Relaxed surfaces of GeFe5 (C2/m)

Miller indices refer to the conventional cell with roughly a = 8.6 Å, b = 4.1 Å, c = 5.0 Å, beta = 125.3°. A slab's termination, or an adsorbate's site, needn't be the most stable one. Unless it was free, the lattice is the bulk crystal's, which may come from another functional.

A (20-1) slab (15 Fe and 3 Ge atoms, net moment 39.2 μB), relaxed in r2SCAN with the first 6 atoms held:
18
Lattice="4.0724 0 0 -2.0362 4.2988 0 0 0 24.4506" pbc="T T F"
Fe 2.036 0.025 11.167
Fe 0 1.451 11.221
Fe 2.036 2.877 11.275
Fe 0 0.084 13.284
Fe 2.036 1.422 13.255
Ge 0 2.902 13.269
Fe 0 1.451 7.088
Fe 2.036 2.854 7.08
Fe 2.036 0.006 7.202
Fe 0 2.824 9.146
Fe 2.036 1.486 9.161
Ge 2.036 4.285 9.193
Fe 2.036 0.054 15.314
Fe 2.036 2.919 15.262
Fe 0 1.482 15.36
Fe 0 0.033 17.277
Fe 0 2.977 17.314
Ge 2.036 1.518 17.434

A (010) slab (30 Fe and 6 Ge atoms, net moment 79.4 μB), relaxed in r2SCAN:
36
Lattice="5.0208 0 0 0.0506 7.0155 0 0 0 24.321" pbc="T T F"
Ge 0 0 6.94
Fe 3.458 2.298 7.038
Fe 1.613 4.718 7.038
Fe 2.51 0 7.131
Fe 0.978 2.342 7.129
Fe 4.093 4.673 7.129
Fe 1.662 1.13 9.115
Fe 4.178 1.189 9.091
Fe 0.025 3.508 9.075
Ge 2.536 3.508 9.116
Fe 0.894 5.827 9.091
Fe 3.41 5.885 9.115
Fe 3.408 2.3 11.136
Fe 0.897 2.377 11.14
Fe 4.175 4.639 11.14
Fe 1.664 4.715 11.136
Ge 0 0 11.15
Fe 2.51 0 11.161
Fe 1.639 1.131 13.181
Fe 4.149 1.208 13.185
Fe 0.025 3.508 13.16
Ge 2.536 3.508 13.171
Fe 0.923 5.808 13.185
Fe 3.432 5.884 13.181
Ge 0 0 15.205
Fe 2.51 0 15.246
Fe 3.379 2.319 15.229
Fe 0.874 2.378 15.206
Fe 4.198 4.638 15.206
Fe 1.693 4.696 15.229
Fe 1.558 1.165 17.192
Fe 0.025 3.508 17.19
Fe 3.514 5.85 17.192
Fe 4.099 1.21 17.283
Fe 0.973 5.806 17.283
Ge 2.536 3.508 17.381

A (001) slab (15 Fe and 3 Ge atoms, net moment 39.6 μB), relaxed in r2SCAN with the first 6 atoms held:
18
Lattice="4.0724 0 0 2.0362 4.3283 0 0 0 25.6796" pbc="T T F"
Ge 2.036 1.387 11.139
Fe 2.036 3.835 11.806
Fe 4.072 1.851 12.544
Fe 4.072 4.245 13.173
Fe 2.036 2.31 13.802
Fe 4.072 0.325 14.541
Ge 2.036 4.324 7.19
Fe 4.072 2.451 7.756
Fe 2.036 0.48 8.462
Fe 2.036 2.834 9.105
Fe 4.072 0.928 9.748
Fe 4.072 3.271 10.473
Ge 4.072 2.745 15.205
Fe 2.036 0.876 15.885
Fe 2.036 3.236 16.592
Fe 4.072 1.261 17.31
Fe 4.072 3.742 17.876
Fe 2.036 1.882 18.502

A (11-2) slab (30 Fe and 6 Ge atoms, net moment 79.4 μB), relaxed in r2SCAN:
36
Lattice="4.7833 0 0 -1.3454 7.3474 0 0 0 24.4249" pbc="T T F"
Ge 3.054 3.039 7.001
Fe 0.847 1.829 7.144
Fe 2.65 5.504 7.062
Fe -0.039 6.761 7.103
Fe 3.508 0.558 7.181
Fe 0.472 4.335 7.195
Fe 2.214 1.261 9.111
Fe -0.41 2.464 9.144
Fe -0.893 4.898 9.129
Fe 0.09 0.021 9.166
Fe 1.765 3.657 9.178
Ge 1.32 6.132 9.156
Fe 3.496 0.618 11.175
Ge 0.923 1.858 11.19
Fe 3.14 3.096 11.207
Fe 0.485 4.334 11.159
Fe 2.645 5.53 11.2
Fe 0.026 6.728 11.229
Fe 0.097 0.055 13.196
Fe 2.261 1.253 13.225
Fe 1.766 3.688 13.218
Ge -0.801 4.926 13.235
Fe 1.41 6.165 13.25
Fe -0.363 2.449 13.266
Fe 3.141 3.126 15.247
Ge 3.586 0.652 15.268
Fe 1.015 1.886 15.296
Fe 0.532 4.319 15.28
Fe 2.692 5.522 15.314
Fe 0.032 6.762 15.259
Fe -0.35 2.448 17.23
Fe 1.397 6.225 17.244
Fe 0.162 0.022 17.322
Fe -0.725 4.954 17.281
Fe 2.256 1.279 17.363
Ge 1.852 3.745 17.424

A (310) slab (30 Fe and 6 Ge atoms, net moment 79.4 μB), relaxed in r2SCAN:
36
Lattice="5.0208 0 0 2.5357 7.0441 0 0 0 24.3434" pbc="T T F"
Ge 5.029 7.028 6.99
Fe 1.533 2.316 7.085
Fe 3.432 4.774 7.067
Fe 4.995 0.043 7.165
Fe 4.094 2.369 7.151
Fe 5.969 4.69 7.162
Fe 0.837 1.221 9.11
Fe 3.336 1.183 9.146
Ge 2.481 3.543 9.141
Fe 4.994 3.556 9.097
Fe 6.655 5.917 9.11
Fe 4.143 5.888 9.151
Fe 4.099 2.401 11.121
Fe 5.862 4.751 11.125
Fe 2.465 0.04 11.158
Ge 4.975 0.042 11.172
Fe 1.585 2.37 11.198
Fe 3.351 4.722 11.182
Fe 3.335 1.238 13.145
Fe 0.821 1.206 13.222
Fe 2.455 3.568 13.185
Ge 4.965 3.566 13.172
Fe 4.104 5.93 13.161
Fe 6.614 5.9 13.219
Ge 2.439 0.065 15.202
Fe 4.947 0.052 15.246
Fe 1.584 2.425 15.197
Fe 4.083 2.386 15.234
Fe 5.821 4.735 15.233
Fe 3.312 4.763 15.192
Fe 0.825 1.239 17.192
Fe 4.946 3.564 17.178
Fe 6.507 5.962 17.182
Fe 3.387 1.292 17.259
Fe 4.023 5.878 17.277
Ge 2.427 3.624 17.353

A (201) slab (25 Fe and 5 Ge atoms, net moment 67.1 μB), relaxed in r2SCAN with the first 12 atoms held:
30
Lattice="4.0724 0 0 2.0362 8.3309 0 0 0 24.314" pbc="T T F"
Fe 2.036 4.966 10.181
Fe 4.072 7.059 10.506
Fe 4.072 0.723 10.902
Fe 2.036 2.718 11.298
Fe 4.072 4.811 11.623
Ge 2.036 6.777 11.959
Fe 2.036 0.412 12.295
Fe 4.072 2.505 12.62
Fe 2.036 4.5 13.016
Fe 4.072 6.495 13.412
Fe 4.072 0.257 13.737
Ge 2.036 2.223 14.073
Fe 4.072 3.542 7.139
Fe 2.036 5.57 7.455
Ge 4.072 7.569 7.769
Fe 4.072 1.119 8.013
Fe 2.036 3.282 8.39
Fe 4.072 5.27 8.765
Fe 2.036 7.267 9.183
Fe 2.036 1.038 9.476
Ge 4.072 3 9.86
Fe 4.072 4.213 14.399
Fe 2.036 6.317 14.725
Fe 4.072 8.282 15.178
Fe 4.072 1.945 15.529
Fe 2.036 4.132 15.886
Ge 4.072 5.989 16.224
Fe 2.036 7.964 16.476
Fe 2.036 1.814 16.815
Fe 4.072 3.622 17.147

A (110) slab (15 Fe and 3 Ge atoms, net moment 40.3 μB), relaxed in r2SCAN with the first 6 atoms held:
18
Lattice="4.7833 0 0 2.1218 4.2572 0 0 0 23.5471" pbc="T T F"
Fe 4.301 0.753 10.626
Fe 3.02 2.911 10.592
Fe 2.181 0.34 11.796
Fe 5.683 2.499 11.763
Fe 4.798 0.039 12.955
Ge 3.467 2.168 12.955
Fe 1.327 1.72 7.052
Fe 4.784 3.838 7.178
Fe 3.939 1.448 8.199
Fe 2.54 3.531 8.203
Fe 5.197 3.197 9.433
Ge 1.745 1.062 9.467
Fe 1.247 1.845 14.136
Fe 4.751 4.009 14.099
Fe 2.652 3.531 15.344
Fe 3.957 1.372 15.4
Fe 1.677 1.229 16.36
Ge 5.141 3.356 16.464

A (101) slab (40 Fe and 8 Ge atoms, net moment 106.7 μB), relaxed in r2SCAN with the first 18 atoms held:
48
Lattice="4.0724 0 0 0 12.291 0 0 0 25.603" pbc="T T F"
Fe 2.036 4.074 11.322
Fe 0 1.956 11.361
Fe 0 6.107 11.369
Fe 2.036 8.141 11.416
Fe 0 10.258 11.376
Ge 2.036 12.253 11.369
Fe 2.036 2.051 12.809
Ge 0 4.046 12.802
Fe 2.036 6.041 12.794
Fe 0 8.158 12.755
Fe 2.036 10.191 12.802
Fe 0 12.225 12.848
Fe 0 1.985 14.234
Fe 0 6.136 14.242
Ge 2.036 8.13 14.234
Fe 0 10.125 14.227
Fe 2.036 12.242 14.187
Fe 2.036 4.018 14.281
Fe 0 8.224 7.193
Fe 2.036 10.284 7.191
Ge 0 12.232 7.192
Fe 0 2.105 8.494
Ge 2.036 4.103 8.54
Fe 0 5.991 8.455
Fe 2.036 8.176 8.468
Fe 0 10.188 8.525
Fe 2.036 12.286 8.556
Fe 0 0.008 9.912
Fe 2.036 2.029 9.91
Fe 2.036 6.163 9.913
Fe 0 4.049 9.978
Ge 0 8.152 9.967
Fe 2.036 10.158 9.952
Fe 2.036 1.95 15.63
Fe 0 4.061 15.612
Ge 0 12.198 15.621
Fe 2.036 6.076 15.713
Fe 0 8.093 15.733
Fe 2.036 10.203 15.658
Fe 0 6.024 17.043
Fe 0 2.092 17.109
Ge 2.036 3.999 17.137
Fe 2.036 8.199 17.078
Fe 0 10.117 17.13
Fe 2.036 12.206 17.085
Fe 2.036 1.805 18.44
Fe 0 12.256 18.398
Fe 2.036 10.299 18.471

A (100) slab (15 Fe and 3 Ge atoms, net moment 39.9 μB), relaxed in r2SCAN with the first 6 atoms held:
18
Lattice="4.0724 0 0 0 5.0208 0 0 0 23.5308" pbc="T T F"
Fe 2.036 1.693 10.578
Fe 2.036 4.204 10.645
Fe 0 0.944 11.821
Fe 0 3.454 11.754
Fe 2.036 0.076 12.953
Ge 2.036 2.586 12.953
Fe 0 4.288 7.089
Fe 0 1.801 7.205
Fe 2.036 0.883 8.219
Fe 2.036 3.402 8.24
Fe 0 2.575 9.441
Ge 0 0.073 9.502
Fe 0 1.719 14.137
Fe 0 4.225 14.064
Fe 2.036 1.058 15.345
Fe 2.036 3.561 15.399
Fe 0 2.489 16.358
Ge 0 4.992 16.428

A (31-1) slab (50 Fe and 10 Ge atoms, net moment 134 μB), relaxed in r2SCAN:
60
Lattice="4.7567 0 0 1.7595 12.8091 0 0 0 25.9113" pbc="T T F"
Fe 1.395 1.839 7.227
Fe 3.221 5.368 7.529
Fe 4.067 11.884 7.553
Fe 3.881 2.702 7.922
Fe 4.799 9.134 7.946
Ge 6.5 12.748 8.127
Ge 0.899 6.416 8.161
Fe 1.674 3.768 8.563
Fe 2.601 10.127 8.578
Fe 3.396 7.326 8.968
Fe 2.585 0.911 9.062
Fe 5.192 11.008 9.426
Fe 4.306 4.624 9.451
Fe 0.449 1.9 9.806
Fe 1.337 8.308 9.807
Fe 2.146 5.554 10.24
Fe 3.035 11.918 10.239
Ge 3.007 2.842 10.625
Ge 3.897 9.208 10.621
Fe 4.727 6.552 10.942
Fe 3.876 0.12 10.971
Fe 0.805 3.751 11.378
Fe 1.691 10.146 11.385
Fe 1.702 1.039 11.766
Fe 2.572 7.441 11.782
Fe 3.482 4.749 12.177
Fe 4.361 11.142 12.175
Fe 4.304 1.951 12.604
Fe 5.179 8.355 12.614
Ge 1.27 5.658 12.956
Ge 2.15 12.062 12.956
Fe 2.118 2.96 13.297
Fe 2.993 9.365 13.307
Fe 2.936 0.174 13.736
Fe 3.815 6.567 13.735
Fe 4.725 3.875 14.13
Fe 5.595 10.277 14.145
Fe 0.849 1.169 14.526
Fe 1.735 7.565 14.533
Fe 3.421 11.195 14.941
Fe 2.57 4.764 14.969
Ge 3.4 2.108 15.29
Ge 4.29 8.473 15.286
Fe 5.151 5.762 15.671
Fe 6.021 12.207 15.673
Fe 1.203 3.008 16.104
Fe 2.091 9.416 16.105
Fe 2.105 0.307 16.485
Fe 2.991 6.692 16.461
Fe 4.712 10.405 16.849
Fe 3.901 3.989 16.943
Fe 4.696 1.188 17.333
Fe 5.623 7.548 17.349
Ge 1.641 4.9 17.75
Ge 2.557 11.377 17.784
Fe 2.498 2.181 17.965
Fe 3.416 8.614 17.989
Fe 4.076 5.948 18.383
Fe 4.989 12.241 18.358
Fe 5.902 9.477 18.684
